Relaxed surfaces of La2CO2N2 (Cmce)

Miller indices refer to the conventional cell with roughly a = 12.3 Å, b = 5.8 Å, c = 5.8 Å. A slab's termination, or an adsorbate's site, needn't be the most stable one. Unless it was free, the lattice is the bulk crystal's, which may come from another functional.

A (100) slab (4 C, 8 La, 8 N and 8 O atoms), relaxed in r2SCAN:
28
Lattice="5.7912 0 0 0 5.8017 0 0 0 27.9744" pbc="T T F"
C 2.896 0 8.171
N 2.025 0.873 8.202
N 3.766 4.928 8.202
La 0 0 9.641
La 2.896 2.901 9.661
O 4.369 1.446 10.777
O 1.422 4.356 10.777
O 1.443 1.486 11.011
O 4.348 4.315 11.011
La 2.896 0 12.1
La 0 2.901 12.164
N 3.76 2.025 13.891
C 2.896 2.901 13.888
N 2.031 3.777 13.891
C 0 0 14.087
N 0.864 0.876 14.083
N 4.927 4.925 14.083
La 2.896 0 15.811
La 0 2.901 15.874
O 4.339 1.415 16.964
O 1.452 4.387 16.964
O 1.473 1.455 17.197
O 4.318 4.347 17.197
La 0 0 18.314
La 2.896 2.901 18.333
N 4.92 2.028 19.772
C 0 2.901 19.803
N 0.871 3.774 19.772

A (311) slab (8 C, 16 La, 16 N and 16 O atoms), relaxed in r2SCAN:
56
Lattice="8.1974 0 0 2.0382 8.7082 0 0 0 26.0912" pbc="T T F"
N 8.19 1.139 8.045
O 6.149 5.093 8.041
O 2.03 5.035 8.067
La 1.957 2.725 8.64
La 6.227 2.744 8.641
C 8.186 0.13 8.739
C 4.087 0.02 8.801
N 5.319 0.036 8.818
La 4.077 5.867 8.818
La 8.196 5.95 8.84
N 4.894 8.701 8.816
O 4.112 3.528 9.378
O 8.17 3.707 9.513
N 2.022 7.842 9.476
N 6.159 6.664 10.765
O 2.015 2.229 10.883
O 6.182 2.205 10.917
La 4.095 8.561 11.423
La 8.19 8.579 11.432
C 2.057 5.82 11.509
N 3.288 5.788 11.467
C 6.144 5.79 11.625
N 9.026 5.853 11.557
La 4.096 3.054 11.739
La 8.199 3.048 11.816
O 8.228 0.72 12.329
O 4.077 0.782 12.311
N 6.129 4.912 12.492
N 2.068 3.823 13.599
O 4.12 7.953 13.78
O 8.166 8.016 13.763
La 8.196 5.687 14.275
La 4.101 5.681 14.352
C 2.053 2.945 14.466
N 7.369 2.883 14.534
N 4.91 2.948 14.625
C 6.141 2.916 14.582
La 4.102 0.175 14.668
La 8.205 0.156 14.66
O 2.016 6.53 15.174
O 6.182 6.506 15.208
N 2.039 2.071 15.326
N 6.175 0.893 16.615
O 8.224 5.028 16.578
O 4.086 5.207 16.713
C 2.072 0.007 17.29
N 3.304 0.034 17.275
La 8.199 2.786 17.252
La 4.12 2.869 17.273
N 2.879 8.699 17.273
C 8.208 8.605 17.352
La 1.971 5.992 17.45
La 6.24 6.01 17.451
O 6.167 3.7 18.024
N 8.205 7.596 18.046
O 2.049 3.642 18.051

A (310) slab (8 C, 16 La, 16 N and 16 O atoms), relaxed in r2SCAN:
56
Lattice="5.7912 0 0 0 10.6662 0 0 0 28.3793" pbc="T T F"
N 4.985 9.675 7.975
La 5.672 7.143 8.243
O 4.343 5.217 8.389
C 5.78 10.513 8.403
O 1.268 5.27 8.452
La 5.751 3.51 8.728
N 0.782 0.675 8.869
N 3.814 1.703 9.689
O 1.446 7.802 9.845
La 2.954 9.722 9.792
O 4.329 7.62 10.014
C 2.883 2.389 10.081
La 2.836 5.772 10.095
N 1.959 3.096 10.504
N 4.941 4.05 11.175
La 0.04 1.27 11.516
O 4.365 10.021 11.637
C 0.012 4.779 11.67
O 1.493 10.075 11.693
La 0.034 8.178 11.806
N 0.879 5.496 12.158
N 3.794 6.38 12.877
La 2.937 3.66 13.191
O 4.38 1.727 13.352
O 1.495 1.788 13.38
C 2.924 7.091 13.373
La 2.926 10.515 13.527
N 2.049 7.803 13.87
N 4.944 8.764 14.51
La 0.03 6.052 14.852
O 4.391 4.113 15
O 1.484 4.174 15.028
C 0.028 9.477 15.006
La 0.041 2.242 15.188
N 0.899 10.188 15.503
N 3.774 0.405 16.222
La 2.93 8.389 16.573
C 2.908 1.123 16.709
O 1.469 6.547 16.742
O 4.389 6.492 16.686
La 2.935 4.631 16.863
N 2.045 1.851 17.204
N 4.854 2.805 17.875
La 5.732 0.129 18.285
C 5.778 3.513 18.299
O 1.434 8.947 18.365
O 4.341 8.765 18.535
La 0.058 6.846 18.587
N 0.918 4.198 18.69
N 3.678 5.227 19.51
La 2.856 2.391 19.652
O 4.163 0.631 19.927
O 1.447 0.685 19.99
C 2.885 6.055 19.977
La 2.776 9.424 20.137
N 2.09 6.893 20.405

A (100) slab (6 C, 12 La, 12 N and 12 O atoms), relaxed in r2SCAN with the first 20 atoms held:
42
Lattice="5.7912 0 0 0 5.8017 0 0 0 34.1416" pbc="T T F"
C 0 0 13.987
N 0.877 0.863 13.987
N 3.772 2.037 13.987
C 2.896 2.901 13.987
N 2.019 3.764 13.987
N 4.914 4.938 13.987
La 2.896 0 15.839
La 0 2.901 15.839
O 4.343 1.417 17.071
O 1.448 1.484 17.071
O 4.343 4.318 17.071
O 1.448 4.385 17.071
La 0 0 18.303
La 2.896 2.901 18.303
C 2.896 0 20.154
N 2.019 0.863 20.154
N 4.914 2.037 20.154
C 0 2.901 20.154
N 0.877 3.764 20.154
N 3.772 4.938 20.154
C 2.896 0 8.171
N 2.021 0.869 8.202
N 3.77 4.932 8.202
La 0 0 9.65
La 2.896 2.901 9.662
O 4.366 1.442 10.799
O 1.426 4.36 10.799
O 1.447 1.495 10.998
O 4.344 4.307 10.998
La 2.896 0 12.108
La 0 2.901 12.161
La 0 0 22.033
La 2.896 2.901 21.981
O 1.449 1.495 23.144
O 4.343 4.307 23.144
O 4.321 1.442 23.343
O 1.47 4.36 23.343
La 2.896 0 24.492
La 0 2.901 24.48
N 0.875 0.869 25.94
N 4.917 4.932 25.94
C 0 0 25.971
